Relaxed structures from a DFT study of an O vacancy holding one H in amorphous InGaZnO4 of low density (5.24 g/cm³)

They can include metastable forms and reference structures, such as a clean host or a free molecule. Learned potentials proposed many of the starting structures, and made any amorphous part.

A periodic cell (Ga24HIn24O95Zn24, charge +1), relaxed in r2SCAN:
168
Lattice="13.4899 0 0 0 13.4899 0 0 0 13.4899" pbc="T T T"
In 4.867 2.888 0.084
Ga 0.099 4.165 0.09
O 11.567 8.318 0.082
O 10.05 11.37 0.328
O 5.523 0.822 0.421
O 9.444 2.445 0.613
O 7.087 10.485 0.595
Zn 8.125 12.162 0.685
In 7.487 1.717 0.772
O 2.957 2.192 0.791
Ga 7.67 7.437 0.875
O 7.924 5.616 1.007
O 0.452 9.168 1.426
In 3.793 0.223 1.497
O 2.554 6.616 1.526
H 8.146 0.176 1.569
O 10.75 4.676 1.604
O 6.21 3.14 1.733
Zn 0.693 6.162 1.686
Zn 11.696 0.391 1.848
O 0.627 4.114 1.84
Ga 12.28 8.463 1.779
O 3.235 10.418 1.795
Zn 2.306 8.68 1.931
Ga 10.06 3.064 2.243
Ga 10.331 11.05 2.182
Ga 7.326 10.083 2.345
O 7.869 8.281 2.498
O 11.47 2.018 2.746
In 1.857 2.714 2.716
O 5.559 6.342 2.733
O 12.676 6.887 2.656
O 10.933 9.383 2.695
In 7.047 4.716 2.77
O 8.619 11.276 2.761
O 11.533 12.266 2.836
O 2.452 0.723 2.99
Ga 11.359 5.651 3.021
O 5.733 9.838 3.214
O 8.65 3.321 3.317
In 3.55 5.832 3.251
Ga 4.154 10.883 3.315
O 4.559 12.694 3.267
O 3.518 8.012 3.517
Ga 5.439 8.021 3.496
O 3.388 3.795 3.572
Zn 9.529 8.379 3.629
O 10.276 6.678 4.173
O 0.556 2.183 4.279
Ga 12.286 2.69 4.307
O 11.98 4.501 4.338
Ga 3.582 0.374 4.409
Zn 12.04 11.752 4.574
O 7.349 5.237 4.769
O 3.336 10.481 4.886
Zn 8.643 3.611 5.171
O 4.4 1.76 5.271
O 5.676 7.972 5.335
O 3.784 5.608 5.37
Zn 3.288 8.629 5.358
O 8.712 8.915 5.413
Ga 3.878 3.571 5.473
O 11.81 1.449 5.579
Zn 8.801 6.364 5.553
O 0.139 12.204 5.56
In 0.434 0.748 5.811
O 11.451 10.577 5.946
Zn 2.112 11.522 5.931
In 11.679 5.942 6.025
O 2.711 13.362 5.969
In 5.727 5.91 6.135
O 9.899 4.85 6.195
Ga 7.103 8.627 6.34
O 5.484 3.889 6.518
Ga 10.211 9.362 6.518
O 2.401 3.675 6.616
O 8.727 2.535 6.735
Zn 2.025 5.667 6.689
O 2.492 7.673 6.721
O 0.023 5.809 6.831
Zn 10.411 1.402 6.86
Zn 4.251 0.834 7.037
O 7.495 6.866 6.99
O 10.875 7.709 6.968
Zn 13.081 10.947 7.126
O 1.454 10.442 7.349
O 6.122 0.729 7.602
In 6.796 2.745 7.634
O 0.576 1.488 7.67
O 6.459 9.566 7.738
Ga 9.774 4.1 7.887
Ga 1.757 8.773 7.973
Ga 1.965 2.65 8.068
O 9.572 10.094 8.096
O 10.208 0.039 8.162
O 10.971 2.743 8.437
Zn 10.541 11.744 8.355
O 5.179 6.656 8.537
O 3.448 1.681 8.585
O 8.055 4.342 8.634
Zn 13.348 6.385 8.63
O 10.8 5.509 8.678
O 2.111 5.732 8.752
O 0.196 8.294 8.79
Zn 10.451 7.435 8.865
Zn 5.077 8.861 8.924
O 12.298 11.151 8.857
Zn 12.871 2.26 8.989
In 7.19 6.272 9.077
Ga 6.834 0.087 9.152
In 7.926 9.734 9.326
Ga 3.544 6.642 9.364
O 3.149 8.558 9.367
O 7.605 11.969 9.542
O 5.849 3.139 9.558
O 1.054 3.179 9.579
O 8.669 7.633 9.614
O 8.072 1.366 9.754
In 10.177 1.228 9.902
Ga 4.569 1.925 10.01
In 12.686 9.634 10.124
O 5.369 0.264 10.33
Zn 11.167 4.631 10.32
O 12.985 5.631 10.426
O 6.316 8.791 10.382
O 12.172 1.286 10.536
In 7.706 3.29 10.613
In 1.46 4.899 10.625
O 11.101 8.3 10.67
O 9.85 3.226 11.051
O 7.515 5.503 11.082
O 3.015 6.396 11.185
Zn 2.185 8.342 11.2
Ga 8.446 12.175 11.164
O 10.12 12.913 11.204
Zn 9.015 6.843 11.398
O 8.604 10.325 11.374
O 0.326 8.537 11.571
O 3.874 2.268 11.683
O 10.544 5.757 11.951
In 12.332 7.008 12
O 12.037 10.716 12.048
O 5.134 10.898 12.106
Ga 12.635 1.455 12.248
In 5.407 12.96 12.231
In 6.632 9.401 12.322
O 1.527 10.953 12.334
O 0.953 1.001 12.356
O 1.516 3.873 12.432
In 10.221 9.439 12.439
Zn 1.504 12.75 12.411
Ga 2.273 2.235 12.525
O 7.514 13.001 12.495
O 6.896 3.085 12.584
Ga 11.179 12.259 12.551
In 6.626 5.24 12.9
O 8.585 8.095 12.889
O 3.054 8.602 12.936
O 12.239 3.087 12.987
In 10.285 4.004 13.021
Zn 0.161 9.807 13.094
In 3.425 10.621 13.221
O 3.38 12.813 13.176
O 4.652 4.921 13.287
In 3.825 6.76 13.254
O 12.008 0.143 13.447
O 13.414 5.955 13.39
O 6.008 7.502 13.382

A periodic cell (Ga24HIn24O95Zn24, charge +1), relaxed in HSE06:
168
Lattice="13.4899 0 0 0 13.4899 0 0 0 13.4899" pbc="T T T"
In 4.867 2.908 0.064
Ga 0.094 4.151 0.074
O 11.562 8.318 0.077
O 10.055 11.383 0.346
O 5.518 0.845 0.405
O 9.422 2.458 0.604
O 7.114 10.481 0.608
Zn 8.129 12.169 0.684
In 7.471 1.74 0.78
O 2.968 2.211 0.778
Ga 7.667 7.453 0.864
O 7.904 5.633 0.994
O 0.441 9.172 1.423
In 3.808 0.251 1.492
O 2.562 6.609 1.527
H 8.114 0.205 1.583
O 10.74 4.661 1.607
O 6.199 3.159 1.72
Zn 0.699 6.143 1.66
O 0.634 4.095 1.816
Ga 12.278 8.457 1.772
O 3.232 10.418 1.805
Zn 11.717 0.367 1.858
Zn 2.296 8.685 1.928
Ga 10.053 3.049 2.233
Ga 10.331 11.047 2.192
Ga 7.335 10.088 2.357
O 7.884 8.29 2.484
O 12.68 6.874 2.629
O 11.451 1.999 2.746
In 1.855 2.72 2.72
In 7.065 4.719 2.742
O 10.936 9.378 2.687
O 5.562 6.341 2.753
O 8.626 11.276 2.78
O 11.549 12.243 2.847
O 2.483 0.753 2.98
Ga 11.374 5.637 3.012
In 3.56 5.832 3.245
O 5.729 9.839 3.197
O 8.638 3.299 3.299
Ga 4.155 10.891 3.314
O 4.553 12.702 3.254
O 3.513 8.004 3.514
Ga 5.426 8.03 3.491
O 3.354 3.813 3.584
Zn 9.539 8.36 3.619
O 10.313 6.671 4.172
O 0.54 2.149 4.256
Ga 12.277 2.675 4.296
O 11.986 4.487 4.33
Ga 3.595 0.387 4.404
Zn 12.066 11.711 4.578
O 7.402 5.255 4.721
O 3.331 10.479 4.875
Zn 8.653 3.616 5.153
O 4.396 1.773 5.274
O 5.705 7.964 5.315
Zn 3.25 8.627 5.343
O 3.821 5.612 5.352
O 8.72 8.867 5.427
Ga 3.881 3.583 5.476
O 11.804 1.455 5.583
Zn 8.836 6.386 5.576
O 0.144 12.209 5.572
In 0.406 0.745 5.806
O 11.47 10.538 5.949
Zn 2.13 11.527 5.946
In 5.783 5.885 6.019
In 11.682 5.931 6.008
O 2.74 13.355 5.958
O 9.909 4.844 6.195
Ga 7.103 8.609 6.351
O 5.518 3.897 6.488
Ga 10.215 9.346 6.525
O 2.422 3.7 6.63
O 8.713 2.537 6.72
Zn 2.022 5.681 6.713
O 2.469 7.683 6.721
O 0.006 5.816 6.829
Zn 10.39 1.393 6.861
Zn 4.255 0.818 7.037
O 7.461 6.833 6.987
O 10.85 7.68 6.962
Zn 13.095 10.932 7.141
O 1.472 10.445 7.361
O 6.128 0.734 7.616
O 0.593 1.489 7.648
In 6.792 2.744 7.625
O 6.471 9.551 7.74
Ga 9.768 4.086 7.883
Ga 1.765 8.779 7.993
Ga 1.971 2.653 8.06
O 9.564 10.09 8.089
O 10.214 0.034 8.172
O 10.961 2.733 8.434
Zn 10.542 11.737 8.363
O 3.45 1.685 8.582
O 8.049 4.321 8.633
Zn 13.356 6.407 8.627
O 10.76 5.495 8.691
O 5.184 6.701 8.678
O 2.108 5.757 8.778
O 0.186 8.316 8.782
Zn 10.41 7.414 8.86
O 12.294 11.134 8.866
Zn 12.876 2.237 8.975
Zn 5.094 8.84 8.954
In 7.185 6.235 9.065
Ga 6.838 0.092 9.166
In 7.925 9.75 9.328
Ga 3.53 6.656 9.425
O 3.129 8.566 9.393
O 1.043 3.199 9.546
O 7.618 11.98 9.546
O 5.862 3.113 9.551
O 8.628 7.627 9.605
O 8.081 1.356 9.781
In 10.18 1.229 9.901
Ga 4.57 1.919 10.006
In 12.66 9.618 10.126
O 5.366 0.26 10.34
Zn 11.151 4.642 10.327
O 12.975 5.645 10.422
O 6.322 8.906 10.41
O 12.168 1.294 10.537
In 7.707 3.277 10.615
In 1.432 4.899 10.617
O 11.085 8.291 10.674
O 9.842 3.224 11.056
O 7.515 5.49 11.076
O 2.971 6.396 11.222
Zn 2.169 8.361 11.231
Ga 8.454 12.182 11.167
O 10.119 12.933 11.226
Zn 9.006 6.843 11.393
O 8.635 10.34 11.375
O 0.301 8.541 11.569
O 3.872 2.284 11.671
O 10.538 5.748 11.964
In 12.319 7.006 12.004
O 12.017 10.715 12.05
Ga 12.644 1.442 12.244
O 5.13 10.915 12.174
In 5.408 12.962 12.238
O 0.963 1.001 12.336
In 6.637 9.431 12.344
O 1.538 10.951 12.344
O 1.492 3.857 12.403
In 10.221 9.437 12.438
Zn 1.534 12.752 12.397
Ga 2.278 2.237 12.521
O 7.505 12.986 12.493
O 6.889 3.1 12.582
Ga 11.172 12.26 12.56
In 6.63 5.251 12.885
O 8.588 8.101 12.882
O 12.235 3.067 12.989
In 10.294 3.988 13.015
O 3.062 8.607 12.956
Zn 0.148 9.819 13.088
In 3.416 10.626 13.244
O 3.386 12.82 13.196
O 4.666 4.94 13.269
In 3.823 6.764 13.255
O 12.028 0.131 13.447
O 13.4 5.936 13.375
O 6.01 7.517 13.376

A periodic cell (Ga24HIn24O95Zn24, net moment 1 μB), relaxed in r2SCAN:
168
Lattice="13.4899 0 0 0 13.4899 0 0 0 13.4899" pbc="T T T"
Ga 0.175 4.122 0.044
In 4.87 2.881 0.129
O 10.132 11.223 0.296
O 5.568 0.754 0.597
O 7.238 9.466 0.55
O 9.547 2.469 0.654
O 2.975 2.179 0.83
Ga 7.721 7.597 0.785
O 7.894 5.654 0.921
Zn 7.205 12.817 0.884
In 7.559 2.102 1.076
O 2.634 6.679 1.427
O 0.483 9.273 1.419
In 3.749 0.212 1.564
O 10.8 4.756 1.594
Zn 0.8 6.17 1.568
H 8.034 0.431 1.833
Zn 11.63 0.403 1.834
O 6.08 3.319 1.837
O 0.678 4.123 1.798
Ga 12.357 8.471 1.763
O 3.124 10.428 2.009
Ga 7.2 10.54 2.009
Ga 10.319 10.986 2.106
Ga 10.162 3.162 2.273
Zn 2.071 8.764 2.329
O 12.793 6.871 2.557
In 7.062 4.963 2.706
O 7.833 7.819 2.688
O 11.056 9.373 2.673
O 11.506 2.037 2.763
In 1.877 2.759 2.766
O 5.447 6.438 2.777
O 11.377 12.304 2.845
Ga 11.419 5.74 3.014
O 5.794 9.848 3.05
O 8.739 10.624 2.962
O 2.433 0.747 3.05
O 8.608 3.334 3.198
In 3.477 5.976 3.33
O 4.557 12.687 3.316
Ga 6.127 8.028 3.409
Ga 4.24 10.846 3.41
O 3.353 3.901 3.615
Zn 9.452 8.583 3.55
O 2.799 7.867 3.794
O 10.423 6.822 4.173
O 0.578 2.214 4.326
Ga 12.308 2.703 4.334
O 11.957 4.506 4.31
Ga 3.575 0.369 4.448
Zn 12 11.725 4.525
O 7.437 5.335 4.706
O 3.545 10.453 5.031
Zn 8.637 3.68 5.09
O 5.741 8.026 5.237
O 4.381 1.767 5.288
O 3.859 5.623 5.444
Zn 3.492 8.558 5.423
Ga 3.907 3.597 5.481
Zn 8.88 6.514 5.498
O 8.731 8.753 5.483
O 0.14 12.169 5.478
O 11.816 1.444 5.582
In 0.426 0.705 5.796
O 11.435 10.551 5.908
Zn 2.171 11.473 5.915
In 5.813 5.876 6.046
In 11.697 5.994 5.987
O 2.708 13.332 5.995
O 9.885 4.913 6.146
Ga 7.103 8.611 6.401
O 5.579 3.854 6.468
Ga 10.227 9.334 6.54
O 8.754 2.556 6.64
O 2.437 3.7 6.63
Zn 2.087 5.709 6.699
O 0.06 5.839 6.773
Zn 10.412 1.403 6.863
O 2.683 7.669 6.871
O 7.448 6.828 7.007
O 10.918 7.71 7.027
Zn 4.254 0.829 7.051
Zn 13.07 10.927 7.065
O 1.445 10.453 7.324
O 6.127 0.694 7.598
O 0.572 1.485 7.643
In 6.841 2.694 7.644
Ga 9.757 4.098 7.82
O 6.476 9.574 7.765
Ga 1.95 2.661 8.048
Ga 1.79 8.803 7.972
O 9.527 10.092 8.072
O 10.201 0.036 8.164
Zn 10.501 11.728 8.347
O 10.957 2.75 8.441
O 3.426 1.678 8.584
O 8.042 4.272 8.604
Zn 13.418 6.401 8.583
O 10.708 5.491 8.678
O 5.191 6.722 8.707
O 0.199 8.316 8.717
O 2.115 5.719 8.766
O 12.279 11.144 8.789
Zn 10.424 7.415 8.898
Zn 5.072 8.854 8.891
Zn 12.863 2.229 8.98
In 7.195 6.183 9.062
Ga 6.846 0.034 9.152
Ga 3.498 6.698 9.386
O 3.144 8.624 9.393
In 7.936 9.746 9.413
O 5.831 3.112 9.597
O 1.04 3.169 9.56
O 8.596 7.62 9.635
O 7.639 11.97 9.617
O 8.04 1.391 9.661
In 10.145 1.2 9.922
Ga 4.56 1.884 9.995
In 12.679 9.63 10.067
Zn 11.189 4.553 10.249
O 5.315 0.181 10.25
O 13.002 5.604 10.333
O 6.18 9.123 10.417
O 12.155 1.261 10.524
In 1.456 4.884 10.633
O 11.151 8.251 10.621
In 7.702 3.241 10.652
O 7.566 5.408 11.049
O 9.835 3.159 11.074
O 2.921 6.441 11.201
Zn 2.273 8.492 11.221
O 8.787 10.306 11.307
Ga 8.406 12.095 11.309
O 10.011 13.005 11.33
Zn 9.072 6.746 11.367
O 0.403 8.542 11.501
O 3.947 1.963 11.761
O 10.663 5.675 11.867
In 12.402 6.982 11.916
O 12.057 10.761 11.921
Ga 12.602 1.428 12.243
In 5.202 13.121 12.218
O 0.917 0.966 12.333
O 1.586 3.765 12.388
In 5.933 9.252 12.396
O 1.494 10.9 12.403
Zn 1.369 12.695 12.432
In 10.23 9.383 12.465
O 7.332 12.949 12.499
Ga 2.306 2.115 12.555
O 3.645 8.754 12.62
Ga 11.139 12.226 12.552
O 6.909 3.048 12.68
O 5.167 11.132 12.82
In 6.596 5.246 12.85
O 12.273 3.071 12.987
In 10.332 4.013 13.006
O 4.591 4.82 13.035
O 8.989 7.78 12.96
Zn 0.013 9.768 13.037
O 0.067 5.91 13.249
In 3.794 6.71 13.197
O 5.981 7.275 13.231
O 3.213 12.898 13.235
O 11.998 0.114 13.451
O 11.817 8.404 13.477
In 3.258 10.666 13.472

A periodic cell (Ga24HIn24O95Zn24, net moment 1 μB), relaxed in HSE06:
168
Lattice="13.4899 0 0 0 13.4899 0 0 0 13.4899" pbc="T T T"
In 3.26 10.677 0.002
In 4.823 2.934 0.065
Ga 0.122 4.13 0.056
O 5.521 0.894 0.486
O 9.918 11.601 0.483
O 9.432 2.481 0.622
O 7.281 9.481 0.556
Zn 8.115 12.501 0.701
O 2.942 2.219 0.798
Ga 7.724 7.607 0.769
In 7.442 1.935 0.901
O 7.877 5.68 0.916
O 2.632 6.664 1.429
O 0.432 9.248 1.427
In 3.8 0.278 1.533
O 10.748 4.704 1.603
Zn 0.795 6.154 1.582
H 8.086 0.374 1.724
O 6.116 3.301 1.742
Ga 12.315 8.43 1.737
O 0.657 4.113 1.796
Zn 11.648 0.369 1.866
O 3.103 10.392 2.011
Ga 7.21 10.503 2.062
Ga 10.064 3.108 2.245
Ga 10.299 11.01 2.218
Zn 2.035 8.762 2.344
O 12.752 6.842 2.537
O 11.015 9.359 2.613
In 1.873 2.766 2.746
In 7.08 4.888 2.671
O 7.83 7.855 2.666
O 11.426 2.012 2.758
O 5.457 6.399 2.811
O 11.426 12.281 2.91
O 2.492 0.788 3.019
Ga 11.397 5.692 3
O 5.766 9.822 3.029
O 8.734 10.607 3.071
O 8.59 3.334 3.246
In 3.474 5.973 3.326
O 4.553 12.682 3.274
Ga 6.136 8.004 3.397
Ga 4.229 10.848 3.389
O 3.321 3.91 3.619
Zn 9.447 8.56 3.565
O 2.697 7.811 3.812
O 10.44 6.803 4.172
O 0.538 2.161 4.255
Ga 12.276 2.683 4.295
O 11.96 4.489 4.308
Ga 3.604 0.373 4.421
Zn 12.036 11.725 4.598
O 7.47 5.36 4.654
O 3.527 10.439 5
Zn 8.656 3.692 5.107
O 5.757 8.019 5.216
O 4.389 1.769 5.28
O 3.868 5.623 5.434
Zn 3.443 8.546 5.396
Ga 3.906 3.595 5.472
Zn 8.893 6.514 5.509
O 8.74 8.713 5.524
O 0.158 12.192 5.54
O 11.814 1.446 5.575
In 0.412 0.729 5.784
In 5.842 5.854 5.923
Zn 2.201 11.479 5.937
In 11.71 5.99 5.955
O 11.458 10.544 5.969
O 2.745 13.326 5.962
O 9.9 4.923 6.167
O 5.601 3.858 6.414
Ga 7.089 8.581 6.41
O 2.46 3.701 6.644
Ga 10.24 9.318 6.56
O 8.745 2.561 6.654
Zn 2.099 5.716 6.716
O 0.051 5.844 6.768
Zn 10.404 1.404 6.859
O 2.692 7.684 6.891
Zn 4.251 0.806 7.038
O 7.39 6.79 7.005
O 10.935 7.693 7.024
Zn 13.107 10.947 7.129
O 1.482 10.47 7.36
O 6.12 0.697 7.614
O 0.595 1.485 7.623
In 6.819 2.697 7.614
Ga 9.745 4.096 7.831
O 6.486 9.543 7.779
Ga 1.976 2.647 8.048
Ga 1.818 8.817 7.996
O 9.553 10.081 8.091
O 10.255 0.038 8.174
O 10.962 2.758 8.428
Zn 10.524 11.723 8.352
O 3.429 1.639 8.586
O 8.02 4.263 8.593
Zn 13.433 6.419 8.574
O 10.649 5.484 8.722
O 0.219 8.331 8.724
O 2.125 5.741 8.787
O 5.197 6.779 8.9
Zn 10.383 7.399 8.88
O 12.303 11.151 8.861
Zn 12.883 2.221 8.963
Zn 5.09 8.864 8.969
In 7.177 6.163 9.05
Ga 6.829 0.061 9.172
O 3.13 8.645 9.432
In 7.939 9.751 9.4
O 5.837 3.063 9.548
O 1.049 3.187 9.531
Ga 3.479 6.723 9.456
O 7.656 11.987 9.543
O 8.562 7.618 9.626
O 8.063 1.365 9.7
In 10.167 1.233 9.904
Ga 4.554 1.866 10.005
In 12.687 9.603 10.069
O 5.35 0.194 10.348
Zn 11.18 4.555 10.269
O 12.998 5.623 10.331
O 12.16 1.311 10.53
O 6.192 9.291 10.459
In 7.687 3.233 10.622
In 1.438 4.884 10.622
O 11.163 8.24 10.601
O 7.54 5.395 11.034
O 9.82 3.168 11.063
O 2.854 6.461 11.242
Ga 8.464 12.138 11.184
Zn 9.047 6.682 11.348
Zn 2.247 8.524 11.253
O 8.872 10.358 11.254
O 10.056 13.042 11.316
O 0.362 8.579 11.523
O 3.874 2.121 11.699
O 10.657 5.662 11.892
In 12.396 6.965 11.924
O 11.925 10.743 12.085
Ga 12.609 1.429 12.249
O 0.919 0.972 12.318
In 10.237 9.301 12.342
In 5.346 13.058 12.308
O 1.5 3.784 12.371
In 5.94 9.254 12.431
O 1.487 10.914 12.442
Zn 1.442 12.721 12.437
Ga 2.268 2.161 12.532
O 7.447 12.921 12.473
O 6.874 3.069 12.6
O 3.63 8.766 12.638
Ga 11.079 12.273 12.617
In 6.6 5.251 12.848
O 8.936 7.793 12.888
O 5.176 11.103 12.883
O 12.239 3.056 13.008
In 10.304 3.984 13.004
O 4.598 4.877 13.024
Zn 13.482 9.798 13.071
In 3.782 6.736 13.205
O 5.975 7.293 13.235
O 3.263 12.892 13.25
O 0.018 5.915 13.28
O 12.017 0.125 13.471
O 11.751 8.363 13.465

A periodic cell (Ga24HIn24O95Zn24, charge -1), relaxed in r2SCAN:
168
Lattice="13.4899 0 0 0 13.4899 0 0 0 13.4899" pbc="T T T"
In 5.077 2.859 0.097
Ga 0.073 4.139 0.055
O 11.591 8.246 0.058
O 5.554 0.809 0.525
O 9.896 11.649 0.502
O 9.458 2.505 0.647
O 7.473 9.55 0.709
O 3.052 2.23 0.831
Zn 8.25 12.841 0.776
O 7.947 5.727 0.893
Ga 7.673 7.629 0.885
O 0.493 9.165 1.386
In 3.805 0.231 1.515
O 2.545 6.62 1.522
In 7.641 1.669 1.622
O 10.801 4.782 1.586
Zn 0.711 6.116 1.65
H 6.875 12.059 1.66
Zn 11.619 0.385 1.847
O 0.611 4.074 1.802
Ga 12.33 8.45 1.751
O 3.149 10.475 1.843
O 6.239 3.176 1.874
Zn 2.334 8.674 1.976
Ga 10.207 3.148 2.202
Ga 7.198 10.586 2.179
Ga 10.295 11.02 2.229
In 7.159 4.873 2.645
O 12.759 6.892 2.647
O 11.019 9.372 2.632
O 11.578 2.056 2.712
In 1.882 2.721 2.693
O 5.523 6.24 2.747
O 7.659 7.838 2.771
O 11.43 12.306 2.907
O 2.414 0.708 2.983
Ga 11.363 5.753 3.023
O 5.76 9.894 3.108
O 8.761 10.619 3.137
O 8.709 3.254 3.24
In 3.556 5.885 3.26
Ga 5.784 8.008 3.338
Ga 4.159 10.838 3.335
O 4.528 12.678 3.303
O 3.654 8.049 3.434
Zn 9.327 8.615 3.548
O 3.336 3.839 3.611
O 10.359 6.838 4.167
O 0.613 2.242 4.322
Ga 12.337 2.726 4.298
O 11.955 4.525 4.312
Ga 3.537 0.346 4.408
Zn 12.008 11.767 4.601
O 7.473 5.243 4.676
O 3.394 10.449 4.938
Zn 8.694 3.649 5.101
O 5.703 7.978 5.237
O 4.358 1.733 5.269
Zn 3.521 8.542 5.315
O 3.795 5.63 5.391
Zn 8.848 6.478 5.445
O 11.836 1.46 5.547
Ga 3.873 3.561 5.459
O 8.74 8.769 5.525
O 0.133 12.196 5.555
In 0.452 0.742 5.789
In 5.809 5.846 5.912
Zn 2.122 11.473 5.914
In 11.694 5.997 5.981
O 11.438 10.606 5.992
O 2.675 13.339 5.973
O 9.896 4.914 6.162
Ga 7.073 8.584 6.34
O 5.546 3.85 6.409
Ga 10.236 9.341 6.545
O 8.759 2.526 6.648
O 2.449 3.687 6.659
Zn 2.071 5.7 6.687
O 2.541 7.719 6.691
Zn 10.445 1.417 6.843
O 0.048 5.817 6.784
O 7.428 6.797 6.935
Zn 4.241 0.811 7.033
O 10.999 7.745 7.02
Zn 13.081 10.977 7.151
O 1.451 10.489 7.393
O 6.115 0.677 7.593
In 6.822 2.693 7.586
O 0.575 1.481 7.655
O 6.436 9.561 7.701
Ga 9.768 4.104 7.833
Ga 1.779 8.797 7.941
Ga 1.973 2.628 8.068
O 9.581 10.107 8.102
O 10.262 0.057 8.157
O 10.979 2.753 8.41
Zn 10.534 11.752 8.357
O 3.424 1.61 8.6
O 8.039 4.28 8.563
Zn 13.399 6.393 8.589
O 5.157 6.718 8.635
O 10.752 5.491 8.677
O 2.096 5.75 8.749
O 0.215 8.305 8.754
Zn 10.445 7.409 8.857
Zn 5.06 8.83 8.885
O 12.298 11.172 8.894
Zn 12.871 2.243 8.979
In 7.17 6.207 8.979
Ga 6.832 0.061 9.165
In 7.916 9.729 9.295
Ga 3.513 6.663 9.398
O 3.119 8.579 9.376
O 5.82 3.078 9.487
O 8.621 7.629 9.513
O 7.65 11.959 9.528
O 1.052 3.177 9.559
O 8.061 1.37 9.688
In 10.166 1.233 9.911
Ga 4.565 1.87 10.015
In 12.673 9.608 10.096
Zn 11.193 4.561 10.272
O 5.38 0.207 10.359
O 12.995 5.623 10.37
O 6.254 8.982 10.355
O 12.178 1.285 10.535
In 7.655 3.277 10.599
In 1.454 4.883 10.629
O 11.113 8.261 10.624
O 9.821 3.192 10.995
O 7.486 5.494 10.952
O 2.964 6.395 11.199
Zn 2.172 8.365 11.214
Ga 8.462 12.104 11.178
O 10.108 12.912 11.221
Zn 9.026 6.724 11.264
O 8.632 10.267 11.362
O 0.303 8.557 11.552
O 3.929 2.204 11.706
O 10.583 5.691 11.869
In 12.342 6.966 11.969
O 11.904 10.685 12.162
Ga 12.646 1.458 12.253
In 6.634 9.345 12.308
O 1.493 10.981 12.337
In 5.432 13.007 12.325
O 0.975 1.045 12.413
O 1.513 3.839 12.417
In 10.187 9.292 12.401
Zn 1.491 12.782 12.443
O 6.9 3.26 12.54
O 5.26 10.924 12.506
O 7.507 12.862 12.496
Ga 2.354 2.249 12.593
Ga 11.091 12.265 12.634
O 8.655 7.885 12.739
In 6.603 5.364 12.818
O 12.195 3.103 12.935
O 3.076 8.613 12.913
In 10.18 4.002 12.973
Zn 0.121 9.823 13.083
O 3.359 12.828 13.18
O 4.639 4.883 13.298
O 13.48 5.936 13.326
In 3.815 6.733 13.258
O 5.953 7.434 13.261
In 3.377 10.631 13.277
O 12.019 0.141 13.452
